Relaxed crystal structures

Au2InAlSe4 (I-4), relaxed in r2SCAN+rVV10:
{"group": "I-4", "cell": {"a": 5.951, "c": 11.529}, "sites": [["Au", "2a", 0, 0, 0], ["Au", "2c", 0, 0.5, 0.25], ["In", "2b", 0, 0, 0.5], ["Al", "2d", 0, 0.5, 0.75], ["Se", "8g", 0.2363, 0.2654, 0.632]]}

Au2GaAlSe4 (I-4), relaxed in r2SCAN+rVV10:
{"group": "I-4", "cell": {"a": 5.881, "c": 11.111}, "sites": [["Au", "2a", 0, 0, 0], ["Au", "2c", 0, 0.5, 0.25], ["Ga", "2b", 0, 0, 0.5], ["Al", "2d", 0, 0.5, 0.75], ["Se", "8g", 0.223, 0.2512, 0.6258]]}
